Relaxed structures: Fddd TiSi2(111) on Pm-3m TbMg(100)

4 cells of TiSi2(111) on 6 of TbMg(100), with [2-1-1] along [010]; the film is strained by +0.1% and −4.3% in the plane and +1.4% along its normal. The learned potential PET-MAD placed the film on the substrate, for up to three pairs of terminations. DFT then relaxed up to 6 Å on each side of the interface, with the rest of the substrate held and the rest of the film rigid, and the same atoms of each slab alone.

The interface (24 Mg, 64 Si, 24 Tb and 32 Ti atoms), relaxed in r2SCAN+rVV10:
144
Lattice="7.577 0 0 0 11.3655 0 0 0 43.2" pbc="T T F"
Mg 1.894 1.894 7.066
Mg 5.682 1.894 7.066
Mg 1.894 5.682 7.066
Mg 5.682 5.682 7.066
Mg 1.894 9.471 7.066
Mg 5.682 9.471 7.066
Tb 3.786 0 9.02
Tb 7.575 0 9.02
Tb 3.786 3.788 9.02
Tb 7.575 3.788 9.02
Tb 3.786 7.577 9.02
Tb 7.575 7.577 9.02
Mg 1.896 1.894 10.936
Mg 5.684 1.894 10.936
Mg 1.896 5.682 10.936
Mg 5.684 5.682 10.936
Mg 1.896 9.471 10.936
Mg 5.684 9.471 10.936
Tb 0 0 12.817
Tb 3.788 0 12.817
Tb 0 3.789 12.817
Tb 3.788 3.789 12.817
Tb 0 7.577 12.817
Tb 3.788 7.577 12.817
Mg 1.894 1.894 14.711
Mg 5.683 1.894 14.711
Mg 1.894 5.683 14.711
Mg 5.683 5.683 14.711
Mg 1.894 9.471 14.711
Mg 5.683 9.471 14.711
Tb 7.573 0.003 16.547
Tb 3.796 0.02 16.597
Tb 0.047 3.765 16.609
Tb 3.751 3.831 16.615
Tb 3.774 7.507 16.579
Tb 0.022 7.587 16.635
Mg 5.639 1.952 18.407
Mg 5.606 9.438 18.376
Mg 1.969 9.515 18.446
Mg 1.926 1.823 18.487
Mg 5.815 5.602 18.547
Mg 1.788 5.666 18.633
Tb 7.438 11.271 20.133
Tb 3.916 7.573 20.319
Tb 3.748 3.745 20.536
Tb 3.888 0.039 20.594
Tb 0.064 7.797 20.601
Tb 0.082 3.41 20.739
Si 5.731 5.523 21.238
Si 5.534 9.507 21.871
Si 1.634 1.057 22.005
Si 1.988 6.335 21.989
Si 1.72 9.959 22.104
Si 5.631 1.717 22.41
Si 5.675 7.317 22.789
Si 1.891 4.205 22.867
Ti 7.112 11.118 23.146
Ti 3.352 2.342 23.238
Ti 7.259 5.403 23.211
Ti 3.34 8.336 23.17
Ti 4.096 5.5 23.757
Ti 0.33 8.283 23.887
Ti 4.121 11.117 23.892
Ti 0.304 2.533 23.982
Si 5.551 3.486 24.195
Si 1.766 0.555 24.471
Si 1.816 6.357 24.497
Si 5.602 9.203 24.455
Si 6.335 0.728 25.262
Si 2.561 3.547 25.287
Si 6.321 6.402 25.267
Si 2.536 9.266 25.253
Si 4.108 1.657 25.625
Si 0.312 4.494 25.609
Si 4.081 7.346 25.59
Si 0.272 10.185 25.594
Si 4.811 4.578 26.437
Si 1.022 1.738 26.497
Si 1.018 7.439 26.534
Si 4.809 10.277 26.509
Ti 6.293 2.646 26.863
Ti 2.508 5.476 26.879
Ti 6.288 8.314 26.886
Ti 2.506 11.152 26.903
Ti 3.249 2.711 27.773
Ti 7.038 5.552 27.773
Ti 3.249 8.393 27.773
Ti 7.038 11.235 27.773
Si 4.747 0.769 28.136
Si 0.958 3.611 28.136
Si 4.747 6.452 28.136
Si 0.958 9.293 28.136
Si 1.712 0.82 29.039
Si 5.501 3.661 29.039
Si 1.712 6.502 29.039
Si 5.501 9.344 29.039
Si 7.032 1.787 29.377
Si 3.243 4.628 29.377
Si 7.032 7.47 29.377
Si 3.243 10.311 29.377
Si 3.996 1.835 30.273
Si 0.207 4.676 30.273
Si 3.996 7.517 30.273
Si 0.207 10.359 30.273
Ti 1.705 2.739 30.642
Ti 5.493 5.581 30.642
Ti 1.705 8.422 30.642
Ti 5.493 11.263 30.642
Ti 6.234 2.819 31.512
Ti 2.445 5.66 31.512
Ti 6.234 8.502 31.512
Ti 2.445 11.343 31.512
Si 0.142 0.836 31.869
Si 3.93 3.677 31.869
Si 0.142 6.519 31.869
Si 3.93 9.36 31.869
Si 4.688 0.958 32.799
Si 0.899 3.799 32.799
Si 4.688 6.641 32.799
Si 0.899 9.482 32.799
Si 2.417 1.901 33.147
Si 6.205 4.742 33.147
Si 2.417 7.584 33.147
Si 6.205 10.425 33.147
Si 6.972 1.989 33.847
Si 3.183 4.831 33.847
Si 6.972 7.672 33.847
Si 3.183 10.514 33.847
Ti 0.862 0.028 34.481
Ti 4.651 2.869 34.481
Ti 0.862 5.71 34.481
Ti 4.651 8.552 34.481
Ti 5.337 0.116 35.24
Ti 1.549 2.958 35.24
Ti 5.337 5.799 35.24
Ti 1.549 8.64 35.24
Si 3.094 1.145 35.669
Si 6.882 3.986 35.669
Si 3.094 6.827 35.669
Si 6.882 9.669 35.669
Si 7.026 1.695 36.189
Si 3.238 4.537 36.189
Si 7.026 7.378 36.189
Si 3.238 10.219 36.189

The strained slab of Fddd TiSi2(111) alone (64 Si and 32 Ti atoms), relaxed in r2SCAN+rVV10:
96
Lattice="7.577 0 0 0 11.3655 0 0 0 28" pbc="T T F"
Si 1.729 0.894 6.932
Si 5.518 3.736 6.932
Si 1.729 6.577 6.932
Si 5.518 9.418 6.932
Si 5.683 1.459 7.54
Si 1.895 4.3 7.539
Si 5.683 7.142 7.539
Si 1.895 9.983 7.539
Ti 3.417 2.464 7.917
Ti 7.205 5.306 7.917
Ti 3.417 8.147 7.917
Ti 7.205 10.988 7.917
Ti 0.316 2.542 8.7
Ti 4.105 5.383 8.7
Ti 0.316 8.225 8.7
Ti 4.105 11.066 8.7
Si 1.823 0.616 9.291
Si 5.612 3.458 9.291
Si 1.823 6.299 9.291
Si 5.612 9.14 9.291
Si 6.337 0.676 10.031
Si 2.548 3.517 10.031
Si 6.337 6.359 10.031
Si 2.548 9.2 10.031
Si 4.099 1.623 10.391
Si 0.31 4.464 10.391
Si 4.099 7.305 10.391
Si 0.31 10.147 10.391
Si 1.031 1.719 11.308
Si 4.819 4.56 11.308
Si 1.031 7.402 11.308
Si 4.819 10.243 11.308
Ti 6.305 2.594 11.662
Ti 2.517 5.435 11.662
Ti 6.305 8.277 11.662
Ti 2.517 11.118 11.662
Ti 3.267 2.679 12.566
Ti 7.055 5.52 12.566
Ti 3.267 8.362 12.566
Ti 7.055 11.203 12.566
Si 4.764 0.738 12.929
Si 0.976 3.579 12.929
Si 4.764 6.42 12.929
Si 0.976 9.262 12.929
Si 1.73 0.788 13.832
Si 5.518 3.629 13.832
Si 1.73 6.471 13.832
Si 5.518 9.312 13.832
Si 7.049 1.755 14.17
Si 3.26 4.597 14.17
Si 7.049 7.438 14.17
Si 3.26 10.279 14.17
Si 4.013 1.803 15.066
Si 0.225 4.644 15.066
Si 4.013 7.486 15.066
Si 0.225 10.327 15.066
Ti 1.722 2.708 15.434
Ti 5.511 5.549 15.434
Ti 1.722 8.39 15.434
Ti 5.511 11.232 15.434
Ti 6.251 2.787 16.304
Ti 2.463 5.629 16.304
Ti 6.251 8.47 16.304
Ti 2.463 11.311 16.304
Si 0.159 0.804 16.661
Si 3.948 3.646 16.661
Si 0.159 6.487 16.661
Si 3.948 9.328 16.661
Si 4.705 0.926 17.591
Si 0.917 3.768 17.591
Si 4.705 6.609 17.591
Si 0.917 9.45 17.591
Si 2.435 1.869 17.939
Si 6.223 4.711 17.939
Si 2.435 7.552 17.939
Si 6.223 10.393 17.939
Si 6.989 1.958 18.64
Si 3.201 4.799 18.64
Si 6.989 7.641 18.64
Si 3.201 10.482 18.64
Ti 4.668 2.837 19.274
Ti 0.88 5.679 19.274
Ti 4.668 8.52 19.274
Ti 0.88 11.361 19.274
Ti 5.355 0.085 20.033
Ti 1.566 2.926 20.033
Ti 5.355 5.768 20.033
Ti 1.566 8.609 20.033
Si 3.111 1.113 20.461
Si 6.899 3.954 20.461
Si 3.111 6.796 20.461
Si 6.899 9.637 20.461
Si 7.044 1.664 20.981
Si 3.255 4.505 20.981
Si 7.044 7.346 20.981
Si 3.255 10.188 20.981

The interface (24 Mg, 64 Si, 24 Tb and 32 Ti atoms), relaxed in r2SCAN+rVV10:
144
Lattice="7.577 0 0 0 11.3655 0 0 0 43.2" pbc="T T F"
Tb 3.786 0.002 7.356
Tb 7.574 0.002 7.356
Tb 3.786 3.79 7.356
Tb 7.574 3.79 7.356
Tb 3.786 7.579 7.356
Tb 7.574 7.579 7.356
Mg 1.894 1.897 9.195
Mg 5.682 1.897 9.195
Mg 1.894 5.685 9.195
Mg 5.682 5.685 9.195
Mg 1.894 9.474 9.195
Mg 5.682 9.474 9.195
Tb 3.785 0.003 11.098
Tb 7.573 0.003 11.098
Tb 3.785 3.791 11.098
Tb 7.573 3.791 11.098
Tb 3.785 7.58 11.098
Tb 7.573 7.58 11.098
Mg 1.894 1.894 12.999
Mg 5.683 1.894 12.999
Mg 1.894 5.683 12.999
Mg 5.683 5.683 12.999
Mg 1.894 9.471 12.999
Mg 5.683 9.471 12.999
Tb 0 0 14.893
Tb 3.788 0 14.893
Tb 0 3.789 14.893
Tb 3.788 3.789 14.893
Tb 0 7.577 14.893
Tb 3.788 7.577 14.893
Mg 1.798 1.798 16.729
Mg 5.845 5.729 16.718
Mg 1.745 5.798 16.77
Mg 5.765 1.75 16.862
Mg 1.869 9.514 16.895
Mg 5.697 9.639 16.917
Tb 3.758 3.884 18.279
Tb 0.032 3.734 18.51
Tb 3.887 7.405 18.516
Tb 3.635 0.188 18.706
Tb 7.487 7.804 18.848
Tb 0.175 0.007 19.349
Mg 5.471 2.247 20.243
Mg 1.689 5.673 20.168
Mg 5.304 9.616 20.392
Mg 5.854 5.523 20.533
Mg 2.388 8.992 20.589
Mg 2.209 2.433 20.747
Si 7.452 3.621 21.582
Si 3.648 6.556 21.576
Si 7.57 9.251 21.602
Si 3.936 0.558 21.73
Si 0.223 6.822 22.256
Si 0.239 1.288 22.417
Si 4.012 4.014 22.43
Si 3.979 9.664 22.706
Ti 5.545 7.78 22.799
Ti 1.758 10.763 22.82
Ti 1.761 4.928 22.91
Ti 5.561 2.15 22.989
Ti 6.298 10.722 23.551
Ti 2.518 2.149 23.712
Ti 6.298 5.002 23.65
Ti 2.481 7.815 23.665
Si 3.99 5.889 24.111
Si 0.188 8.747 24.082
Si 4.024 0.267 24.214
Si 0.215 3.071 24.152
Si 0.951 0.315 24.978
Si 4.716 3.16 25.033
Si 0.935 5.981 24.988
Si 4.733 8.797 24.998
Si 6.289 1.242 25.346
Si 2.479 4.09 25.347
Si 6.281 6.929 25.308
Si 2.472 9.765 25.309
Si 7.008 4.161 26.24
Si 3.21 6.995 26.215
Si 7.008 9.862 26.201
Si 3.218 1.32 26.269
Ti 0.919 2.21 26.619
Ti 4.711 5.067 26.622
Ti 0.912 7.905 26.594
Ti 4.702 10.729 26.619
Ti 5.445 2.289 27.502
Ti 1.656 5.13 27.502
Ti 5.445 7.971 27.502
Ti 1.656 10.813 27.502
Si 6.943 0.347 27.865
Si 3.154 3.189 27.865
Si 6.943 6.03 27.865
Si 3.154 8.871 27.865
Si 3.908 0.398 28.768
Si 0.119 3.239 28.768
Si 3.908 6.08 28.768
Si 0.119 8.922 28.768
Si 1.65 1.365 29.106
Si 5.439 4.206 29.106
Si 1.65 7.048 29.106
Si 5.439 9.889 29.106
Si 6.191 1.413 30.002
Si 2.402 4.254 30.002
Si 6.191 7.095 30.002
Si 2.402 9.937 30.002
Ti 3.9 2.317 30.371
Ti 0.112 5.159 30.371
Ti 3.9 8 30.371
Ti 0.112 10.841 30.371
Ti 0.853 2.397 31.241
Ti 4.641 5.238 31.241
Ti 0.853 8.08 31.241
Ti 4.641 10.921 31.241
Si 2.337 0.414 31.598
Si 6.126 3.255 31.598
Si 2.337 6.097 31.598
Si 6.126 8.938 31.598
Si 6.883 0.536 32.527
Si 3.095 3.377 32.527
Si 6.883 6.219 32.527
Si 3.095 9.06 32.527
Si 4.613 1.479 32.876
Si 0.824 4.321 32.876
Si 4.613 7.162 32.876
Si 0.824 10.003 32.876
Si 1.591 1.567 33.576
Si 5.379 4.409 33.576
Si 1.591 7.25 33.576
Si 5.379 10.091 33.576
Ti 6.846 2.447 34.21
Ti 3.058 5.288 34.21
Ti 6.846 8.13 34.21
Ti 3.058 10.971 34.21
Ti 3.744 2.536 34.969
Ti 7.533 5.377 34.969
Ti 3.744 8.219 34.969
Ti 7.533 11.06 34.969
Si 5.289 0.723 35.398
Si 1.501 3.564 35.398
Si 5.289 6.405 35.398
Si 1.501 9.247 35.398
Si 1.645 1.273 35.918
Si 5.433 4.115 35.918
Si 1.645 6.956 35.918
Si 5.433 9.797 35.918
